Relaxed structures: Os(0001) on Mo2N(100) (anti-anatase structure)

The metal film is strained to fit the substrate, and the learned potential PET-MAD placed it. DFT then relaxed the substrate's upper half and the film's two nearest planes, with the rest of the film rigid.

The substrate's slab alone (64 Mo and 32 N atoms), relaxed in r2SCAN+rVV10:
96
Lattice="-8.4955 0 0 -4.2477 -15.8068 0 0 0 26.3874" pbc="T T F"
N -10.62 -13.702 5.5
N -6.372 -13.702 5.5
N -8.495 -8.026 5.5
N -4.247 -8.026 5.5
N -6.372 -5.799 5.5
N -2.124 -5.799 5.5
N -8.495 -0.123 5.5
N -4.247 -0.123 5.5
Mo -10.618 -15.792 5.732
Mo -6.37 -15.792 5.732
Mo -8.495 -13.838 5.732
Mo -4.248 -13.838 5.732
Mo -10.619 -11.667 5.71
Mo -6.371 -11.667 5.71
Mo -8.494 -10.06 5.711
Mo -4.247 -10.06 5.711
Mo -6.37 -7.889 5.732
Mo -2.123 -7.889 5.732
Mo -8.495 -5.934 5.732
Mo -4.248 -5.934 5.732
Mo -6.371 -3.764 5.71
Mo -2.123 -3.764 5.71
Mo -8.494 -2.157 5.711
Mo -4.247 -2.157 5.711
Mo -8.495 -15.697 7.729
Mo -4.248 -15.697 7.729
Mo -10.619 -13.941 7.729
Mo -6.372 -13.941 7.729
Mo -8.495 -11.965 7.729
Mo -4.248 -11.965 7.729
N -10.619 -11.855 7.729
N -6.372 -11.855 7.729
N -8.495 -9.879 7.729
N -4.248 -9.879 7.729
Mo -10.619 -9.769 7.729
Mo -6.372 -9.769 7.729
Mo -8.495 -7.793 7.729
Mo -4.248 -7.793 7.729
Mo -6.372 -6.038 7.729
Mo -2.124 -6.038 7.729
Mo -8.495 -4.062 7.729
Mo -4.248 -4.062 7.729
N -6.372 -3.952 7.729
N -2.124 -3.952 7.729
N -8.495 -1.976 7.729
N -4.248 -1.976 7.729
Mo -6.372 -1.866 7.729
Mo -2.124 -1.866 7.729
N -8.513 -15.783 9.884
N -4.265 -15.782 9.884
N -10.601 -13.859 9.881
N -6.354 -13.859 9.881
Mo -8.486 -13.631 9.854
Mo -4.238 -13.631 9.854
Mo -10.621 -11.765 9.92
Mo -6.373 -11.765 9.92
Mo -8.493 -9.972 9.919
Mo -4.246 -9.972 9.919
Mo -10.629 -8.108 9.851
Mo -6.381 -8.108 9.851
N -8.513 -7.879 9.884
N -4.265 -7.879 9.884
N -6.354 -5.956 9.881
N -2.106 -5.956 9.881
Mo -8.486 -5.727 9.854
Mo -4.238 -5.727 9.854
Mo -6.373 -3.862 9.92
Mo -2.126 -3.862 9.92
Mo -8.493 -2.068 9.919
Mo -4.246 -2.068 9.919
Mo -6.381 -0.204 9.851
Mo -2.133 -0.204 9.851
Mo -8.494 -15.602 11.885
Mo -4.246 -15.602 11.885
Mo -10.622 -14.018 11.879
Mo -6.374 -14.018 11.879
Mo -8.493 -11.844 11.902
Mo -4.245 -11.844 11.902
Mo -10.622 -9.881 11.901
Mo -6.374 -9.881 11.901
Mo -8.494 -7.699 11.885
Mo -4.246 -7.699 11.885
Mo -6.374 -6.115 11.879
Mo -2.126 -6.115 11.879
Mo -8.493 -3.941 11.902
Mo -4.245 -3.941 11.902
Mo -6.375 -1.978 11.901
Mo -2.127 -1.978 11.901
N -10.616 -11.982 12.134
N -6.368 -11.982 12.134
N -8.499 -9.74 12.128
N -4.251 -9.74 12.128
N -6.368 -4.079 12.134
N -2.12 -4.079 12.134
N -8.499 -1.836 12.128
N -4.251 -1.836 12.128

The strained film alone (84 Os atoms), relaxed in r2SCAN+rVV10:
84
Lattice="-8.4955 0 0 -4.2477 -15.8068 0 0 0 26.3874" pbc="T T F"
Os -9.776 -14.819 14.373
Os -6.944 -14.819 14.373
Os -4.113 -14.819 14.373
Os -11.192 -12.56 14.373
Os -8.36 -12.56 14.373
Os -5.529 -12.56 14.373
Os -9.776 -10.302 14.373
Os -6.944 -10.302 14.373
Os -4.113 -10.302 14.373
Os -8.361 -8.044 14.373
Os -5.529 -8.044 14.373
Os -2.697 -8.044 14.373
Os -9.776 -5.786 14.373
Os -6.944 -5.786 14.373
Os -4.113 -5.786 14.373
Os -8.36 -3.528 14.373
Os -5.529 -3.528 14.373
Os -2.697 -3.528 14.373
Os -6.944 -1.27 14.373
Os -4.113 -1.27 14.373
Os -1.281 -1.27 14.373
Os -11.191 -15.542 16.468
Os -8.359 -15.542 16.468
Os -5.527 -15.542 16.468
Os -9.775 -13.284 16.468
Os -6.943 -13.284 16.468
Os -4.111 -13.284 16.468
Os -11.191 -11.026 16.468
Os -8.359 -11.026 16.468
Os -5.527 -11.026 16.468
Os -9.775 -8.768 16.468
Os -6.943 -8.768 16.468
Os -4.111 -8.768 16.468
Os -8.359 -6.51 16.468
Os -5.527 -6.51 16.468
Os -2.695 -6.51 16.468
Os -6.943 -4.252 16.468
Os -4.111 -4.252 16.468
Os -1.28 -4.252 16.468
Os -8.359 -1.993 16.468
Os -5.527 -1.993 16.468
Os -2.695 -1.993 16.468
Os -9.777 -14.82 18.621
Os -6.945 -14.82 18.621
Os -4.113 -14.82 18.621
Os -11.193 -12.562 18.621
Os -8.361 -12.562 18.621
Os -5.529 -12.562 18.621
Os -9.777 -10.304 18.621
Os -6.945 -10.304 18.621
Os -4.113 -10.304 18.621
Os -8.361 -8.046 18.621
Os -5.529 -8.046 18.621
Os -2.697 -8.046 18.621
Os -9.777 -5.787 18.621
Os -6.945 -5.787 18.621
Os -4.113 -5.787 18.621
Os -8.361 -3.529 18.621
Os -5.529 -3.529 18.621
Os -2.697 -3.529 18.621
Os -6.945 -1.271 18.621
Os -4.113 -1.271 18.621
Os -1.281 -1.271 18.621
Os -11.193 -15.573 20.777
Os -8.361 -15.573 20.777
Os -5.529 -15.573 20.777
Os -9.777 -13.314 20.777
Os -6.945 -13.314 20.777
Os -4.113 -13.314 20.777
Os -11.193 -11.056 20.777
Os -8.361 -11.056 20.777
Os -5.529 -11.056 20.777
Os -9.777 -8.798 20.777
Os -6.945 -8.798 20.777
Os -4.113 -8.798 20.777
Os -8.361 -6.54 20.777
Os -5.529 -6.54 20.777
Os -2.697 -6.54 20.777
Os -6.945 -4.282 20.777
Os -4.113 -4.282 20.777
Os -1.281 -4.282 20.777
Os -8.361 -2.024 20.777
Os -5.529 -2.024 20.777
Os -2.697 -2.024 20.777
